Relaxed structures: P63/mmc Mo2GaC(0001) on P-6m2 WN(0001)

12 cells of Mo2GaC(0001) on 13 of WN(0001), with [1-100] along [7-5-20]; the film is strained by −2.8% and −2.8% in the plane and +4.1% along its normal. The learned potential PET-MAD placed the film on the substrate, for up to three pairs of terminations. DFT then relaxed up to 6 Å on each side of the interface, with the rest of the substrate held and the rest of the film rigid, and the same atoms of each slab alone.

The interface (24 C, 24 Ga, 48 Mo, 52 N and 52 W atoms), relaxed in r2SCAN+rVV10:
200
Lattice="-2.8449 9.855 0 -7.1122 -7.3912 0 0 0 38.4" pbc="T T F"
N -7.106 -5.744 7.432
N -5.683 -3.28 7.432
N -7.106 -0.817 7.432
N -4.261 -0.817 7.432
N -1.416 -0.817 7.432
N -8.528 1.647 7.432
N -5.683 1.647 7.432
N -2.838 1.647 7.432
N -7.106 4.111 7.432
N -4.261 4.111 7.432
N -1.416 4.111 7.432
N -5.683 6.575 7.432
N -2.838 6.575 7.432
W -5.684 -4.923 8.561
W -7.107 -2.46 8.561
W -4.262 -2.46 8.561
W -8.529 0.004 8.561
W -5.684 0.004 8.561
W -2.84 0.004 8.561
W -9.952 2.468 8.561
W -7.107 2.468 8.561
W -4.262 2.468 8.561
W -1.417 2.468 8.561
W -5.684 4.932 8.561
W -2.84 4.932 8.561
W -4.262 7.395 8.561
N -7.11 -5.746 10.099
N -5.687 -3.283 10.099
N -7.11 -0.819 10.099
N -4.265 -0.819 10.099
N -1.42 -0.819 10.099
N -8.532 1.645 10.099
N -5.687 1.645 10.099
N -2.842 1.645 10.099
N -7.11 4.109 10.099
N -4.265 4.109 10.099
N -1.42 4.109 10.099
N -5.687 6.572 10.099
N -2.842 6.572 10.099
W -7.111 -7.389 11.469
W -5.688 -4.925 11.469
W -7.111 -2.462 11.469
W -4.266 -2.462 11.469
W -8.533 0.002 11.469
W -5.688 0.002 11.469
W -2.844 0.002 11.469
W -7.111 2.466 11.469
W -4.266 2.466 11.469
W -1.421 2.466 11.469
W -5.688 4.93 11.469
W -2.844 4.93 11.469
W -4.266 7.393 11.469
N -7.113 -5.744 12.909
N -5.691 -3.28 12.912
N -7.109 -0.809 12.899
N -4.261 -0.814 12.906
N -1.423 -0.816 12.903
N -5.689 1.65 12.903
N -8.534 1.653 12.908
N -2.846 1.652 12.896
N -7.115 4.112 12.904
N -4.263 4.117 12.896
N -1.422 4.119 12.905
N -5.685 6.572 12.902
N -2.843 6.581 12.899
W -4.244 -2.466 14.337
W -7.101 -2.421 14.343
W -8.521 0.032 14.342
W -5.659 0.024 14.347
W -0.022 0.01 14.345
W -4.266 2.486 14.348
W -1.432 2.485 14.339
W -5.682 4.917 14.34
W -4.242 7.394 14.349
W -5.711 -4.931 14.35
W -2.841 -0.009 14.36
W -7.122 2.488 14.36
W -2.828 4.952 14.361
N -7.183 -5.746 15.714
N -5.679 -3.277 15.723
N -4.225 -0.86 15.738
N -1.426 -0.843 15.743
N -7.075 -0.741 15.704
N -2.851 1.64 15.732
N -8.556 1.684 15.741
N -5.694 1.67 15.743
N -7.162 4.116 15.742
N -4.238 4.128 15.743
N -1.392 4.177 15.732
N -5.636 6.533 15.708
N -2.796 6.603 15.739
W -5.828 -4.886 17.202
W -4.212 -2.612 17.202
W -7.001 -2.339 17.184
W -0.083 0.023 17.226
W -8.466 0.102 17.233
W -5.589 0.056 17.223
W -4.272 2.48 17.238
W -1.532 2.552 17.22
W -5.684 4.822 17.222
W -4.212 7.327 17.235
W -2.877 -0.04 17.297
W -7.118 2.522 17.284
W -2.76 4.957 17.296
Mo -1.615 -1.124 19.548
Mo -0.823 1.675 19.53
Mo -8.746 2.108 19.545
Mo -5.21 5.956 19.524
Mo -5.121 -4.847 19.636
Mo -7.396 -2.859 19.625
Mo -4.503 -1.866 19.608
Mo -6.704 0.046 19.552
Mo -3.786 0.91 19.601
Mo -5.891 2.975 19.628
Mo -3.063 3.755 19.626
Mo -2.397 6.659 19.561
C -6.827 -4.466 20.826
C -3.986 -3.553 20.823
C -6.188 -1.568 20.807
C -3.289 -0.719 20.848
C -0.443 0.056 20.841
C -8.309 0.506 20.846
C -5.468 1.297 20.8
C -2.537 2.116 20.798
C -7.561 3.369 20.838
C -4.721 4.246 20.796
C -1.89 5.016 20.844
C -3.994 7.092 20.844
Mo -5.663 -3.188 22.028
Mo -6.357 -6.089 22.063
Mo -2.822 -2.345 22.069
Mo -7.832 -1.163 22.059
Mo -4.981 -0.295 22.06
Mo -2.091 0.514 22.051
Mo -7.09 1.713 22.058
Mo -4.243 2.558 22.05
Mo -1.411 3.346 22.073
Mo -6.351 4.613 22.066
Mo -3.565 5.434 22.052
Mo -2.822 8.299 22.094
Ga -5.195 -4.836 24.204
Ga -7.329 -2.783 24.204
Ga -4.484 -1.962 24.204
Ga -1.639 -1.141 24.204
Ga -6.618 0.091 24.204
Ga -3.773 0.913 24.204
Ga -0.928 1.734 24.204
Ga -8.751 2.144 24.204
Ga -5.906 2.966 24.204
Ga -3.062 3.787 24.204
Ga -5.195 5.84 24.204
Ga -2.35 6.661 24.204
Mo -6.385 -6.067 26.348
Mo -5.673 -3.192 26.348
Mo -2.828 -2.371 26.348
Mo -7.807 -1.139 26.348
Mo -4.962 -0.318 26.348
Mo -2.117 0.503 26.348
Mo -7.096 1.735 26.348
Mo -4.251 2.556 26.348
Mo -1.406 3.377 26.348
Mo -6.385 4.609 26.348
Mo -3.54 5.431 26.348
Mo -2.828 8.305 26.348
C -6.861 -4.425 27.596
C -4.016 -3.604 27.596
C -6.149 -1.551 27.596
C -3.304 -0.729 27.596
C -0.46 0.092 27.596
C -8.283 0.503 27.596
C -5.438 1.324 27.596
C -2.593 2.145 27.596
C -7.572 3.377 27.596
C -4.727 4.198 27.596
C -1.882 5.019 27.596
C -4.016 7.073 27.596
Mo -5.203 -4.842 28.821
Mo -7.337 -2.789 28.821
Mo -4.492 -1.968 28.821
Mo -1.647 -1.147 28.821
Mo -6.625 0.085 28.821
Mo -3.78 0.906 28.821
Mo -0.936 1.728 28.821
Mo -8.759 2.138 28.821
Mo -5.914 2.96 28.821
Mo -3.069 3.781 28.821
Mo -5.203 5.834 28.821
Mo -2.358 6.655 28.821
Ga -6.387 -6.074 30.952
Ga -5.676 -3.199 30.952
Ga -2.831 -2.378 30.952
Ga -7.81 -1.146 30.952
Ga -4.965 -0.325 30.952
Ga -2.12 0.496 30.952
Ga -7.098 1.728 30.952
Ga -4.253 2.55 30.952
Ga -1.409 3.371 30.952
Ga -6.387 4.603 30.952
Ga -3.542 5.424 30.952
Ga -2.831 8.298 30.952

The strained slab of P63/mmc Mo2GaC(0001) alone (24 C, 24 Ga and 48 Mo atoms), relaxed in r2SCAN+rVV10:
96
Lattice="-2.8449 9.855 0 -7.1122 -7.3912 0 0 0 25.6" pbc="T T F"
Mo -5.199 -4.795 7.175
Mo -7.332 -2.742 7.175
Mo -4.488 -1.921 7.175
Mo -1.643 -1.1 7.175
Mo -6.621 0.132 7.175
Mo -3.776 0.953 7.175
Mo -0.931 1.775 7.175
Mo -8.755 2.185 7.175
Mo -5.91 3.007 7.175
Mo -3.065 3.828 7.175
Mo -5.199 5.881 7.175
Mo -2.354 6.702 7.175
C -6.852 -4.386 8.341
C -4.007 -3.565 8.341
C -6.141 -1.512 8.341
C -3.296 -0.691 8.341
C -0.451 0.131 8.341
C -8.274 0.541 8.341
C -5.429 1.363 8.341
C -2.585 2.184 8.341
C -7.563 3.416 8.341
C -4.718 4.237 8.341
C -1.873 5.058 8.341
C -4.007 7.111 8.341
Mo -6.377 -6.029 9.595
Mo -5.666 -3.155 9.595
Mo -2.821 -2.333 9.595
Mo -7.8 -1.101 9.595
Mo -4.955 -0.28 9.595
Mo -2.11 0.541 9.595
Mo -7.088 1.773 9.595
Mo -4.244 2.594 9.595
Mo -1.399 3.416 9.595
Mo -6.377 4.647 9.595
Mo -3.532 5.469 9.595
Mo -2.821 8.343 9.595
Ga -5.2 -4.795 11.727
Ga -7.334 -2.742 11.727
Ga -4.489 -1.921 11.727
Ga -1.644 -1.099 11.727
Ga -6.622 0.133 11.727
Ga -3.778 0.954 11.727
Ga -0.933 1.775 11.727
Ga -8.756 2.186 11.727
Ga -5.911 3.007 11.727
Ga -3.066 3.828 11.727
Ga -5.2 5.881 11.727
Ga -2.355 6.702 11.727
Mo -6.389 -6.026 13.872
Mo -5.678 -3.151 13.872
Mo -2.833 -2.33 13.872
Mo -7.812 -1.098 13.872
Mo -4.967 -0.277 13.872
Mo -2.122 0.544 13.872
Mo -7.101 1.776 13.872
Mo -4.256 2.597 13.872
Mo -1.411 3.419 13.872
Mo -6.389 4.65 13.872
Mo -3.544 5.472 13.872
Mo -2.833 8.346 13.872
C -6.865 -4.384 15.119
C -4.021 -3.562 15.119
C -6.154 -1.509 15.119
C -3.309 -0.688 15.119
C -0.465 0.133 15.119
C -8.288 0.544 15.119
C -5.443 1.365 15.119
C -2.598 2.186 15.119
C -7.577 3.418 15.119
C -4.732 4.239 15.119
C -1.887 5.061 15.119
C -4.021 7.114 15.119
Mo -5.208 -4.801 16.345
Mo -7.341 -2.748 16.345
Mo -4.497 -1.927 16.345
Mo -1.652 -1.105 16.345
Mo -6.63 0.126 16.345
Mo -3.785 0.948 16.345
Mo -0.941 1.769 16.345
Mo -8.764 2.179 16.345
Mo -5.919 3.001 16.345
Mo -3.074 3.822 16.345
Mo -5.208 5.875 16.345
Mo -2.363 6.696 16.345
Ga -6.392 -6.032 18.475
Ga -5.681 -3.158 18.475
Ga -2.836 -2.337 18.475
Ga -7.814 -1.105 18.475
Ga -4.97 -0.284 18.475
Ga -2.125 0.538 18.475
Ga -7.103 1.769 18.475
Ga -4.258 2.591 18.475
Ga -1.414 3.412 18.475
Ga -6.392 4.644 18.475
Ga -3.547 5.465 18.475
Ga -2.836 8.339 18.475
